Relaxed structures from a DFT study of Si on Hf's site in HfO2 (P21/c)

They can include metastable forms and reference structures, such as a clean host or a free molecule. Learned potentials proposed many of the starting structures, and made any amorphous part.

A periodic cell (Hf47O96Si), relaxed in HSE06:
144
Lattice="-4.2489 10.3633 -5.2169 4.2489 10.3633 5.2169 11.0918 -5.1816 -5.2374" pbc="T T T"
O 5.991 6.615 -7.866
O 6.689 9.066 -7.736
O 6.527 3.739 -7.597
O 8.355 5.912 -7.363
O 8.501 0.919 -7.074
O 3.318 6.036 -7.02
O 8.516 11.264 -7.031
Hf 5.099 4.991 -6.761
Hf 5.103 10.149 -6.759
Hf 7.253 7.515 -6.397
Hf 7.289 2.363 -6.295
Hf 2.209 7.562 -6.317
O 9.026 8.585 -6.107
O 8.944 -1.621 -6.016
O 3.888 3.483 -5.995
O 9.009 3.495 -6.027
O -1.175 8.639 -6.024
O 3.911 8.654 -6.015
O 10.687 -3.672 -5.555
O 10.851 1.278 -5.352
O 10.846 6.431 -5.387
O 5.796 11.634 -5.353
O 5.737 1.247 -5.341
O 0.629 6.438 -5.342
O 5.737 6.435 -5.302
O 0.622 11.617 -5.333
O 10.899 11.713 -5.346
O 6.212 3.92 -5.056
O 1.123 9.105 -5.102
O 6.234 9.087 -5.135
O -3.846 9.573 -4.735
O 8.106 6.779 -4.581
O -2.248 11.869 -4.472
O 8.065 1.709 -4.415
O 2.936 6.895 -4.414
O 2.947 12.069 -4.428
O 8.099 12.116 -4.403
Hf -0.403 7.937 -4.158
Hf 9.741 7.97 -4.191
Hf 9.783 -2.405 -4.143
Hf 4.653 2.805 -4.138
Hf 9.771 2.803 -4.133
Hf 4.658 7.984 -4.137
Hf -0.481 13.153 -4.131
Hf 4.665 13.171 -4.149
Hf 9.818 13.25 -4.057
Hf 6.89 0.203 -3.7
Hf 11.975 0.219 -3.715
Hf 1.772 5.384 -3.696
Hf 6.872 5.39 -3.701
Hf 11.99 5.402 -3.712
Si -2.837 10.503 -3.738
Hf 1.764 10.58 -3.705
Hf 6.89 10.592 -3.726
Hf 11.982 10.594 -3.713
Hf 6.87 15.783 -3.707
O -1.564 9.504 -3.466
O 8.599 -0.869 -3.401
O 3.454 4.27 -3.373
O 8.591 4.285 -3.397
O 8.563 9.443 -3.444
O 3.462 9.479 -3.404
O 3.469 14.657 -3.415
O 8.554 14.683 -3.405
O 10.408 6.515 -2.77
O 5.311 11.687 -2.754
O 5.32 1.329 -2.728
O 10.447 1.353 -2.727
O 0.217 6.509 -2.729
O 5.3 6.506 -2.716
O 10.414 11.647 -2.748
O 0.166 11.685 -2.733
O 5.283 16.881 -2.739
O 5.79 -1.334 -2.506
O 0.652 3.844 -2.513
O 5.777 3.848 -2.47
O 10.934 3.858 -2.494
O 0.647 9.025 -2.476
O 5.781 9.03 -2.504
O 10.889 9.027 -2.53
O 0.663 14.2 -2.509
O 5.777 14.201 -2.514
O 7.641 6.093 -1.853
O 2.516 0.895 -1.845
O 7.633 0.879 -1.809
O 2.503 6.043 -1.799
O 12.707 6.074 -1.84
O 2.494 11.241 -1.821
O 7.628 11.237 -1.845
O 2.515 16.418 -1.83
Hf 4.221 -0.208 -1.541
Hf 4.204 4.942 -1.503
Hf -0.911 4.968 -1.515
Hf 9.345 4.971 -1.541
Hf -0.879 10.127 -1.506
Hf 4.22 10.147 -1.531
Hf 9.335 10.138 -1.548
Hf -0.896 15.332 -1.524
Hf 4.243 15.318 -1.545
Hf 1.274 2.369 -1.128
Hf 6.449 2.367 -1.094
Hf 11.628 2.409 -1.067
Hf 1.34 7.549 -1.075
Hf 6.43 7.55 -1.093
Hf 11.547 7.585 -1.104
Hf 1.325 12.741 -1.102
Hf 6.46 12.736 -1.106
Hf 1.395 17.888 -1.109
O 8.15 3.484 -0.798
O 3.04 8.655 -0.783
O 8.133 8.659 -0.807
O 3.03 13.842 -0.814
O 3.002 3.444 -0.744
O 13.414 3.51 -0.746
O 4.871 6.42 -0.114
O 9.973 6.449 -0.141
O 4.878 11.623 -0.15
O 5.324 3.895 0.13
O 10.484 3.935 0.097
O 0.255 3.965 0.108
O 0.241 9.111 0.12
O 5.342 9.094 0.138
O 10.449 9.11 0.096
O 0.208 14.317 0.099
O 5.35 14.291 0.097
O 2.078 6.906 0.812
O 7.184 6.881 0.78
O 12.271 6.919 0.779
O 2.056 12.094 0.784
O 7.196 12.053 0.768
O 2.1 17.276 0.791
Hf 3.775 8.006 1.122
Hf 8.896 7.986 1.066
Hf 3.78 13.181 1.06
Hf 6.003 5.384 1.5
Hf 6.02 10.581 1.507
O 2.595 4.279 1.817
O 2.622 9.516 1.834
O 7.715 9.469 1.812
O 2.601 14.672 1.804
O 4.462 11.692 2.428
O 4.456 6.503 2.487
O 4.909 9.04 2.827
Hf 3.363 10.261 3.736

A periodic cell (Hf47O96Si, charge +1, net moment 1 μB), relaxed in HSE06:
144
Lattice="-4.2489 10.3633 -5.2169 4.2489 10.3633 5.2169 11.0918 -5.1816 -5.2374" pbc="T T T"
Hf 7.739 5.414 -8.919
O 6.172 6.52 -7.955
O 6.649 3.843 -7.705
O 6.644 9.034 -7.727
O 8.511 0.906 -7.1
O 8.486 11.244 -7.054
O 3.366 6.06 -7.045
O 8.49 6.065 -7.026
Hf 5.092 4.97 -6.752
Hf 5.073 10.15 -6.75
Hf 7.325 2.375 -6.334
Hf 2.191 7.547 -6.322
Hf 7.308 7.567 -6.313
O 9.01 -1.701 -6.034
O 3.906 3.486 -6.019
O 9.031 3.471 -6.025
O -1.348 8.554 -6.026
O 3.886 8.658 -6.019
O 9.018 8.661 -6.022
O 10.842 -3.881 -5.362
O 5.749 1.267 -5.375
O 10.834 1.255 -5.362
O 0.609 6.446 -5.342
O 5.738 6.447 -5.345
O 10.87 6.441 -5.34
O 0.615 11.606 -5.347
O 5.73 11.63 -5.335
O 6.229 3.931 -5.114
O 1.03 9.1 -5.124
O 6.207 9.11 -5.108
O 8.103 12.028 -4.468
O 8.053 1.707 -4.446
O 2.921 6.902 -4.428
O 8.059 6.893 -4.435
O -2.17 12.077 -4.426
O 2.918 12.094 -4.422
Hf 9.798 13.199 -4.17
Hf 9.764 -2.372 -4.148
Hf 4.686 2.82 -4.15
Hf 9.769 2.803 -4.146
Hf -0.45 8.001 -4.114
Hf 4.645 7.992 -4.139
Hf 9.767 7.982 -4.143
Hf -0.464 13.173 -4.135
Hf 4.628 13.187 -4.135
Hf 6.869 0.214 -3.71
Hf 11.974 0.206 -3.711
Hf 1.763 5.391 -3.711
Hf 6.881 5.405 -3.712
Hf 12.025 5.377 -3.69
Hf 1.749 10.587 -3.703
Hf 6.879 10.588 -3.71
Hf 12.008 10.573 -3.75
Hf 6.874 15.759 -3.706
O 8.576 -0.878 -3.413
O 3.473 4.298 -3.425
O 8.591 4.298 -3.41
O -1.638 9.487 -3.398
O 3.463 9.499 -3.419
O 8.573 9.463 -3.405
O 8.578 14.646 -3.41
O 3.434 14.697 -3.365
O 10.444 11.678 -2.821
O 5.28 1.313 -2.739
O 10.414 1.329 -2.737
O 0.187 6.51 -2.738
O 5.313 6.515 -2.747
O 10.463 6.501 -2.739
O 0.192 11.701 -2.723
O 5.31 11.712 -2.743
O 5.287 16.873 -2.729
O 5.769 -1.342 -2.501
O 0.657 3.798 -2.509
O 5.786 3.84 -2.51
O 10.915 3.841 -2.507
O 0.675 9.035 -2.497
O 5.769 9.04 -2.479
O 10.909 9.027 -2.517
O 0.668 14.214 -2.49
O 5.747 14.237 -2.496
O 2.485 0.831 -1.821
O 7.612 0.886 -1.826
O 2.491 6.042 -1.822
O 12.764 6.024 -1.793
O 7.637 6.079 -1.835
O 2.505 11.256 -1.821
O 7.63 11.263 -1.837
O 2.352 16.515 -1.764
Hf 9.339 10.147 -1.554
Hf 4.175 -0.26 -1.528
Hf -0.896 4.957 -1.529
Hf 4.214 4.959 -1.546
Hf 9.337 4.959 -1.537
Hf -0.894 10.159 -1.511
Hf 4.21 10.158 -1.529
Hf -0.886 15.347 -1.517
Hf 4.183 15.354 -1.507
Hf 1.325 2.362 -1.084
Hf 6.424 2.366 -1.098
Hf 11.547 2.358 -1.093
Hf 1.306 7.549 -1.106
Hf 6.454 7.558 -1.106
Hf 11.563 7.55 -1.102
Hf 1.318 12.741 -1.089
Hf 6.444 12.77 -1.132
Si 1.586 17.767 -0.904
O 3.043 3.452 -0.813
O 8.131 3.489 -0.789
O 13.235 3.475 -0.792
O 3.034 8.643 -0.825
O 8.144 8.678 -0.795
O 3.018 13.854 -0.778
O 0.027 16.905 -0.304
O 4.891 6.446 -0.17
O 9.989 6.439 -0.13
O 4.894 11.649 -0.148
O 0.243 3.929 0.109
O 5.343 3.935 0.107
O 10.455 3.92 0.113
O 0.262 9.106 0.128
O 10.468 9.104 0.096
O 0.215 14.313 0.121
O 5.341 14.299 0.095
O 5.331 9.123 0.189
O 0.189 19.565 0.181
O 2.091 17.281 0.703
O 2.04 6.895 0.763
O 7.198 6.882 0.774
O 12.299 6.896 0.786
O 2.088 12.061 0.804
O 7.206 12.093 0.762
Hf 3.751 7.944 1.03
Hf 8.908 7.98 1.068
Hf 3.794 13.146 1.079
Hf 6 5.412 1.49
Hf 6.09 10.64 1.454
O 2.605 4.304 1.814
O 7.713 9.469 1.809
O 2.619 14.67 1.794
O 2.735 9.479 1.858
O 4.263 6.387 2.292
O 4.479 11.577 2.475
O 4.971 8.312 3.05
Hf 3.362 10.102 3.763

A periodic cell (Hf47O96Si, charge -2), relaxed in HSE06:
144
Lattice="-4.2489 10.3633 -5.2169 4.2489 10.3633 5.2169 11.0918 -5.1816 -5.2374" pbc="T T T"
Hf 7.746 5.395 -8.929
O 6.158 6.51 -7.964
O 6.637 3.843 -7.738
O 6.611 9.025 -7.722
O 8.488 0.879 -7.042
O 8.46 6.048 -7.039
O 3.36 6.06 -7.035
O 8.489 11.251 -7.049
Hf 5.084 4.969 -6.764
Hf 5.075 10.15 -6.754
Hf 7.333 2.393 -6.329
Hf 2.179 7.557 -6.302
Hf 7.295 7.555 -6.316
O 9.007 -1.705 -6.033
O 3.91 3.467 -6.036
O 9.04 3.482 -6.032
O -1.196 8.648 -6.031
O 8.977 8.635 -6.033
O 3.894 8.651 -6.025
O 10.829 -3.913 -5.363
O 10.846 1.25 -5.358
O 5.756 1.265 -5.362
O 5.708 6.436 -5.351
O 0.658 11.633 -5.399
O 10.845 11.702 -5.381
O 0.623 6.428 -5.335
O 5.742 11.623 -5.348
O 6.228 3.936 -5.134
O 10.626 6.273 -5.146
O 1.097 9.114 -5.102
O 6.197 9.117 -5.113
O 11.151 9.268 -5.036
O 8.056 1.728 -4.435
O 2.932 6.902 -4.424
O 7.982 6.942 -4.405
O -2.201 12.068 -4.438
O 2.943 12.077 -4.438
O 8.053 12.082 -4.439
Hf 9.763 -2.377 -4.153
Hf 4.665 2.81 -4.16
Hf 9.775 2.827 -4.165
Hf 9.792 7.977 -4.181
Hf 9.773 13.175 -4.166
Hf -0.478 8 -4.122
Hf 4.648 7.996 -4.136
Hf -0.448 13.169 -4.112
Hf 4.645 13.163 -4.142
Hf 6.877 0.222 -3.722
Hf 11.984 0.209 -3.703
Hf 1.764 5.403 -3.695
Hf 6.875 5.409 -3.712
Hf 11.946 5.412 -3.729
Hf 1.729 10.606 -3.692
Hf 6.889 10.574 -3.705
Hf 11.962 10.593 -3.731
Hf 6.864 15.757 -3.699
O 8.577 -0.877 -3.431
O 3.48 4.304 -3.422
O 8.585 4.315 -3.416
O -1.694 9.431 -3.395
O 3.472 9.48 -3.402
O 8.567 9.478 -3.395
O 3.487 14.685 -3.431
O 8.579 14.674 -3.425
O 0.052 11.535 -2.924
O 5.315 1.333 -2.763
O 10.417 11.702 -2.751
O 10.41 1.344 -2.738
O 0.188 6.509 -2.727
O 5.304 6.516 -2.731
O 10.413 6.537 -2.654
O 5.319 11.694 -2.732
O 0.542 14.377 -2.709
O 5.293 16.874 -2.713
O 5.788 -1.338 -2.499
O 5.79 3.841 -2.539
O 0.674 3.854 -2.49
O 10.899 3.86 -2.517
O 0.684 9.014 -2.494
O 5.797 9.021 -2.5
O 10.906 9.034 -2.479
O 5.792 14.211 -2.501
O 12.754 6.11 -1.875
O 2.52 0.888 -1.819
O 7.618 0.868 -1.836
O 2.511 6.05 -1.82
O 7.603 6.035 -1.798
O 2.554 11.245 -1.804
O 7.623 11.245 -1.817
O 2.482 16.366 -1.785
Hf 4.23 -0.209 -1.529
Hf -0.902 4.966 -1.527
Hf 4.228 4.955 -1.538
Hf 9.336 4.972 -1.53
Hf 4.243 10.126 -1.53
Hf 9.337 10.139 -1.545
Hf -0.847 10.226 -1.511
Hf -0.875 15.28 -1.524
Hf 4.211 15.319 -1.534
Hf 1.333 2.376 -1.072
Hf 6.446 2.383 -1.117
Hf 11.556 2.37 -1.11
Hf 6.444 7.547 -1.079
Hf 1.324 7.554 -1.089
Hf 11.54 7.562 -1.093
Hf 6.44 12.736 -1.092
Hf 1.322 17.925 -1.104
Si 1.789 12.608 -0.991
O 8.176 3.449 -0.819
O 3.036 3.482 -0.789
O 13.242 3.504 -0.812
O 3.058 8.631 -0.812
O 8.158 8.642 -0.805
O 3.204 13.667 -0.842
O 4.872 6.42 -0.121
O 9.974 6.435 -0.092
O 4.915 11.591 -0.107
O 5.391 3.909 0.035
O 0.219 3.924 0.108
O 10.467 3.928 0.103
O 0.3 9.057 0.114
O 5.363 9.09 0.114
O 10.458 9.108 0.111
O 5.388 14.288 0.134
O 0.236 19.492 0.1
O 2.142 12.007 0.696
O 2.089 6.865 0.788
O 7.173 6.929 0.812
O 12.296 6.889 0.783
O 7.203 12.084 0.79
O 2.076 17.253 0.78
Hf 3.78 7.995 1.088
Hf 8.891 7.982 1.083
Hf 3.823 13.165 1.106
Hf 5.971 5.364 1.513
Hf 6.02 10.577 1.52
O 2.469 4.203 1.845
O 2.598 9.473 1.814
O 7.737 9.505 1.796
O 2.602 14.648 1.78
O 4.45 6.586 2.496
O 4.46 11.704 2.495
O 4.932 9.07 2.72
Hf 3.345 10.158 3.681

A periodic cell (Hf47O96Si, charge +1, net moment 1 μB), relaxed in HSE06:
144
Lattice="-4.2489 10.3633 -5.2169 4.2489 10.3633 5.2169 11.0918 -5.1816 -5.2374" pbc="T T T"
O 7.204 4.684 -9.95
O 6.019 6.62 -7.867
O 6.67 9.082 -7.721
O 6.534 3.72 -7.641
O 8.387 5.962 -7.314
O 8.485 0.874 -7.05
O 3.326 6.034 -7.02
O 8.51 11.265 -7.034
Hf 5.109 4.984 -6.775
Hf 5.088 10.162 -6.746
Hf 7.246 7.542 -6.368
Hf 7.288 2.361 -6.307
Hf 2.205 7.557 -6.32
O 9.016 3.479 -6.051
O 9.021 8.604 -6.095
O 9.021 -1.727 -6.041
O 3.897 3.472 -6.01
O -1.189 8.636 -6.031
O 3.911 8.65 -6.024
O 10.691 -3.793 -5.494
O 10.845 6.429 -5.382
O 10.897 11.73 -5.352
O 5.733 1.246 -5.341
O 10.854 1.249 -5.348
O 0.615 6.442 -5.338
O 5.733 6.433 -5.306
O 0.616 11.624 -5.333
O 5.788 11.628 -5.35
O 6.222 3.92 -5.082
O 1.111 9.109 -5.108
O 6.224 9.087 -5.124
O 8.098 6.8 -4.562
O 8.056 1.715 -4.416
O 2.925 6.902 -4.416
O -2.241 11.977 -4.436
O 2.941 12.073 -4.428
O 8.07 12.108 -4.392
Hf -0.418 7.95 -4.159
Hf 9.742 7.978 -4.186
Hf 9.746 -2.374 -4.087
Hf 4.653 2.81 -4.148
Hf 9.763 2.797 -4.14
Hf 4.648 7.979 -4.137
Hf -0.45 13.173 -4.124
Hf 4.664 13.165 -4.149
Hf 9.75 13.199 -4.05
Hf 6.869 0.216 -3.705
Hf 11.975 0.211 -3.713
Hf 1.767 5.389 -3.702
Hf 6.874 5.388 -3.709
Hf 11.966 5.404 -3.729
Si -2.803 10.63 -3.679
Hf 1.764 10.581 -3.708
Hf 6.872 10.572 -3.706
Hf 11.983 10.586 -3.712
Hf 6.864 15.777 -3.705
O -1.59 9.55 -3.483
O 8.59 -0.854 -3.41
O 3.459 4.285 -3.391
O 8.599 4.292 -3.413
O 8.562 9.445 -3.436
O 3.463 9.484 -3.409
O 3.481 14.656 -3.42
O 8.547 14.679 -3.412
O 10.406 6.512 -2.766
O 10.405 11.627 -2.75
O 5.308 1.331 -2.729
O 10.44 1.356 -2.724
O 0.204 6.508 -2.729
O 5.3 6.506 -2.721
O 0.167 11.69 -2.732
O 5.304 11.684 -2.744
O 5.284 16.877 -2.734
O 5.788 -1.334 -2.511
O 0.669 3.842 -2.507
O 5.782 3.847 -2.489
O 10.936 3.855 -2.501
O 0.632 9.022 -2.489
O 5.778 9.027 -2.5
O 10.899 9.017 -2.529
O 0.672 14.2 -2.514
O 5.785 14.194 -2.514
O 12.703 6.056 -1.851
O 2.512 0.889 -1.826
O 7.62 0.878 -1.812
O 2.5 6.039 -1.805
O 7.633 6.08 -1.848
O 2.485 11.23 -1.814
O 7.623 11.226 -1.832
O 2.522 16.386 -1.829
Hf 4.227 -0.211 -1.538
Hf -0.904 4.956 -1.519
Hf 4.217 4.959 -1.528
Hf 9.34 4.967 -1.543
Hf -0.867 10.125 -1.5
Hf 4.214 10.146 -1.527
Hf 9.337 10.133 -1.545
Hf -0.899 15.337 -1.528
Hf 4.259 15.305 -1.542
Hf 1.329 2.392 -1.132
Hf 6.445 2.372 -1.099
Hf 11.6 2.4 -1.082
Hf 1.334 7.54 -1.082
Hf 6.438 7.552 -1.095
Hf 11.541 7.571 -1.105
Hf 1.329 12.742 -1.101
Hf 6.46 12.731 -1.1
Hf 1.416 17.846 -1.14
O 3.023 3.447 -0.769
O 8.154 3.474 -0.806
O 3.041 8.638 -0.799
O 8.143 8.649 -0.804
O 3.039 13.828 -0.818
O 13.423 3.479 -0.748
O 4.873 6.426 -0.121
O 9.974 6.442 -0.14
O 4.873 11.619 -0.133
O 0.248 3.911 0.122
O 5.337 3.907 0.114
O 10.486 3.927 0.092
O 0.237 9.103 0.111
O 5.341 9.096 0.139
O 10.465 9.107 0.091
O 0.211 14.324 0.096
O 5.353 14.289 0.098
O 2.074 6.897 0.804
O 7.183 6.887 0.789
O 12.263 6.925 0.793
O 2.052 12.096 0.791
O 7.188 12.061 0.783
O 2.069 17.308 0.802
Hf 3.783 7.977 1.095
Hf 8.899 7.985 1.068
Hf 3.78 13.175 1.06
Hf 6.017 5.374 1.488
Hf 6.02 10.58 1.512
O 2.605 4.293 1.812
O 2.612 9.502 1.8
O 7.714 9.474 1.811
O 2.615 14.685 1.793
O 4.467 6.488 2.475
O 4.451 11.7 2.462
O 4.902 9.017 2.825
Hf 3.321 10.198 3.648

A periodic cell (Hf47O96Si, charge -1, net moment 1 μB), relaxed in HSE06:
144
Lattice="-4.2489 10.3633 -5.2169 4.2489 10.3633 5.2169 11.0918 -5.1816 -5.2374" pbc="T T T"
O 7.236 4.541 -9.94
O 6.009 6.621 -7.874
O 6.687 9.071 -7.736
O 6.559 3.727 -7.615
O 8.385 5.949 -7.33
O 8.505 0.903 -7.072
O 3.324 6.029 -7.021
O 8.519 11.262 -7.046
Hf 5.113 4.968 -6.801
Hf 5.099 10.152 -6.76
Hf 7.244 7.521 -6.389
Hf 7.287 2.352 -6.312
Hf 2.203 7.551 -6.319
O 9.019 8.584 -6.092
O 8.935 -1.61 -6.016
O 3.892 3.48 -6.005
O 9.016 3.488 -6.037
O -1.189 8.623 -6.035
O 3.909 8.648 -6.022
O 10.672 -3.623 -5.591
O 10.85 1.282 -5.356
O 10.845 6.407 -5.377
O 5.732 1.247 -5.339
O 0.611 6.44 -5.336
O 5.733 6.429 -5.311
O 10.839 11.531 -5.316
O 0.617 11.616 -5.334
O 5.773 11.631 -5.35
O 6.216 3.915 -5.067
O 1.11 9.103 -5.104
O 6.232 9.089 -5.136
O 8.096 6.779 -4.57
O -2.24 11.937 -4.452
O 8.062 1.708 -4.416
O 2.93 6.896 -4.418
O 2.936 12.074 -4.422
O 8.104 12.098 -4.422
Hf -0.44 7.943 -4.165
Hf 9.743 7.954 -4.182
Hf 9.786 -2.396 -4.147
Hf 4.651 2.808 -4.144
Hf 9.768 2.801 -4.135
Hf 4.659 7.98 -4.144
Hf -0.472 13.166 -4.133
Hf 4.662 13.172 -4.148
Hf 9.918 13.237 -4.146
Hf 6.885 0.206 -3.701
Hf 11.98 0.226 -3.714
Hf 1.765 5.387 -3.701
Hf 6.866 5.384 -3.707
Hf 11.997 5.39 -3.698
Si -2.828 10.575 -3.71
Hf 1.759 10.575 -3.706
Hf 6.906 10.604 -3.734
Hf 11.969 10.559 -3.715
Hf 6.895 15.76 -3.704
O -1.556 9.555 -3.477
O 8.596 -0.863 -3.403
O 3.456 4.281 -3.382
O 8.584 4.284 -3.402
O 8.565 9.432 -3.438
O 3.463 9.477 -3.416
O 3.468 14.672 -3.425
O 8.586 14.698 -3.434
O 10.407 6.505 -2.764
O 5.313 11.685 -2.756
O 5.316 1.331 -2.727
O 10.437 1.348 -2.732
O 0.208 6.512 -2.735
O 5.298 6.504 -2.72
O 10.43 11.633 -2.737
O 0.174 11.69 -2.729
O 5.282 16.879 -2.732
O 5.792 -1.337 -2.504
O 0.66 3.849 -2.516
O 5.774 3.847 -2.475
O 10.92 3.854 -2.5
O 0.642 9.022 -2.481
O 5.78 9.019 -2.507
O 10.889 9.015 -2.528
O 0.66 14.197 -2.509
O 5.772 14.199 -2.517
O 2.514 0.893 -1.834
O 7.624 0.877 -1.806
O 2.501 6.046 -1.805
O 7.634 6.084 -1.847
O 12.713 6.074 -1.837
O 2.493 11.219 -1.822
O 7.625 11.231 -1.842
O 2.461 16.363 -1.779
Hf 9.337 10.141 -1.551
Hf 4.212 -0.219 -1.537
Hf -0.91 4.97 -1.517
Hf 4.208 4.951 -1.507
Hf 9.343 4.965 -1.538
Hf -0.872 10.124 -1.501
Hf 4.226 10.144 -1.54
Hf -0.897 15.306 -1.513
Hf 4.214 15.329 -1.546
Hf 1.279 2.381 -1.132
Hf 6.441 2.368 -1.092
Hf 11.63 2.401 -1.057
Hf 6.433 7.55 -1.091
Hf 1.337 7.55 -1.08
Hf 11.553 7.576 -1.098
Hf 1.325 12.729 -1.097
Hf 6.46 12.741 -1.112
Hf 1.309 17.929 -1.074
O 3.015 3.454 -0.757
O 8.145 3.477 -0.803
O 13.328 3.551 -0.757
O 3.042 8.654 -0.789
O 8.137 8.651 -0.807
O 3.047 13.802 -0.829
O 4.886 11.618 -0.155
O 4.87 6.426 -0.111
O 9.975 6.445 -0.139
O 5.333 3.907 0.131
O 10.468 3.931 0.099
O 0.256 3.979 0.105
O 0.248 9.101 0.122
O 5.345 9.096 0.131
O 10.447 9.113 0.098
O 0.234 14.229 0.108
O 5.349 14.293 0.095
O 2.08 6.908 0.802
O 7.178 6.893 0.799
O 12.27 6.931 0.785
O 2.069 12.071 0.782
O 7.193 12.066 0.771
O 2.03 17.325 0.831
Hf 3.777 8.009 1.119
Hf 8.903 7.982 1.07
Hf 3.786 13.17 1.055
Hf 5.999 5.398 1.529
Hf 6.021 10.579 1.505
O 2.593 4.28 1.803
O 2.627 9.507 1.846
O 7.729 9.483 1.804
O 2.615 14.67 1.789
O 4.471 11.697 2.421
O 4.435 6.529 2.496
O 4.934 9.072 2.805
Hf 3.386 10.249 3.76

A periodic cell (Hf47O96Si), relaxed in HSE06:
144
Lattice="-4.2489 10.3633 -5.2169 4.2489 10.3633 5.2169 11.0918 -5.1816 -5.2374" pbc="T T T"
Hf 7.735 5.382 -8.926
O 6.166 6.508 -7.952
O 6.63 3.851 -7.721
O 6.664 9.021 -7.718
O 8.494 6.071 -7.062
O 8.5 0.891 -7.028
O 3.369 6.077 -7.049
O 8.536 11.214 -7.028
Hf 5.092 10.144 -6.755
Hf 5.076 4.972 -6.75
Hf 7.329 2.398 -6.313
Hf 7.307 7.541 -6.31
Hf 2.179 7.554 -6.315
O 9.023 -1.7 -6.013
O 3.881 3.487 -6.012
O 9.024 3.493 -6.014
O -1.218 8.652 -6.02
O 3.88 8.681 -5.996
O 8.99 8.671 -6.001
O 10.838 -3.924 -5.364
O 5.747 1.269 -5.352
O 0.628 6.427 -5.351
O 0.661 11.642 -5.423
O 5.748 11.621 -5.352
O 10.854 11.646 -5.359
O 10.876 1.273 -5.345
O 5.733 6.452 -5.335
O 6.207 3.932 -5.105
O 1.084 9.115 -5.12
O 6.206 9.102 -5.097
O 8.105 6.848 -4.471
O 2.956 12.066 -4.458
O 8.07 1.712 -4.436
O 2.926 6.906 -4.422
O -2.207 12.073 -4.435
O 8.055 12.073 -4.439
Hf 9.778 2.818 -4.156
Hf 9.796 8.019 -4.169
Hf 4.658 13.165 -4.156
Hf 9.765 13.169 -4.151
Hf 9.776 -2.379 -4.144
Hf 4.648 2.812 -4.141
Hf -0.469 7.987 -4.132
Hf 4.624 8.017 -4.122
Hf -0.447 13.081 -4.091
Hf 12.026 5.427 -3.785
Hf 6.885 0.225 -3.718
Hf 12.05 0.197 -3.677
Hf 1.753 5.401 -3.7
Hf 6.877 5.414 -3.706
Hf 1.717 10.609 -3.736
Hf 6.874 10.579 -3.705
Hf 11.993 10.596 -3.696
Hf 6.871 15.758 -3.715
O 8.587 -0.895 -3.405
O 3.459 4.302 -3.401
O 8.568 4.28 -3.402
O -1.716 9.39 -3.378
O 8.575 9.464 -3.402
O 3.477 14.653 -3.405
O 8.573 14.661 -3.412
O 3.424 9.513 -3.349
O 0.001 11.416 -3.014
O 5.32 1.333 -2.765
O 10.452 6.495 -2.841
O 10.462 1.318 -2.744
O 0.192 6.495 -2.729
O 5.313 6.538 -2.737
O 5.291 11.699 -2.733
O 10.425 11.701 -2.74
O 5.29 16.864 -2.746
O 5.783 -1.34 -2.512
O 10.916 3.846 -2.529
O 0.683 3.851 -2.488
O 5.77 3.864 -2.479
O 0.678 8.983 -2.504
O 10.89 9.026 -2.476
O 5.741 9.067 -2.484
O 5.78 14.208 -2.5
O 0.711 13.757 -2.198
O 12.766 6.105 -1.901
O 2.498 0.87 -1.828
O 7.643 0.898 -1.845
O 2.511 6.074 -1.818
O 7.64 6.092 -1.843
O 7.621 11.254 -1.833
O 2.337 11.424 -1.796
O 2.509 16.408 -1.828
Hf 9.35 4.961 -1.562
Hf -0.85 10.193 -1.569
Hf 4.217 -0.22 -1.545
Hf -0.884 4.975 -1.505
Hf 4.204 4.953 -1.503
Hf 4.157 10.193 -1.516
Hf 9.34 10.153 -1.53
Hf -0.816 15.238 -1.47
Hf 4.183 15.297 -1.529
Hf 1.333 2.375 -1.084
Hf 6.46 2.38 -1.114
Hf 11.579 2.355 -1.12
Hf 1.321 7.555 -1.094
Hf 6.434 7.579 -1.12
Hf 11.577 7.56 -1.117
Hf 6.439 12.734 -1.106
Hf 1.324 17.906 -1.085
Si 1.538 12.707 -0.963
O 3.047 3.457 -0.784
O 8.153 3.503 -0.798
O 13.26 3.488 -0.822
O 3.008 8.694 -0.775
O 8.142 8.672 -0.796
O 2.913 13.787 -0.804
O 0.009 11.788 -0.36
O 10.001 6.451 -0.168
O 4.882 6.457 -0.137
O 4.857 11.637 -0.129
O 0.258 3.929 0.132
O 10.474 3.926 0.091
O 5.334 9.121 0.099
O 10.468 9.11 0.107
O 0.226 9.167 0.104
O 5.287 14.283 0.099
O 0.236 19.468 0.108
O 5.344 3.925 0.189
O 0.214 14.36 0.209
O 2.07 12.141 0.667
O 2.093 6.889 0.803
O 7.196 6.886 0.764
O 12.31 6.88 0.763
O 7.178 12.076 0.781
O 2.096 17.223 0.768
Hf 3.797 7.974 1.082
Hf 8.917 7.995 1.067
Hf 3.791 13.185 1.098
Hf 6.063 5.419 1.487
Hf 6.006 10.579 1.507
O 2.623 9.509 1.785
O 7.712 9.473 1.797
O 2.609 14.658 1.84
O 2.716 4.279 1.855
O 4.479 6.428 2.48
O 4.438 11.696 2.474
O 4.905 8.996 2.712
Hf 3.355 10.15 3.686
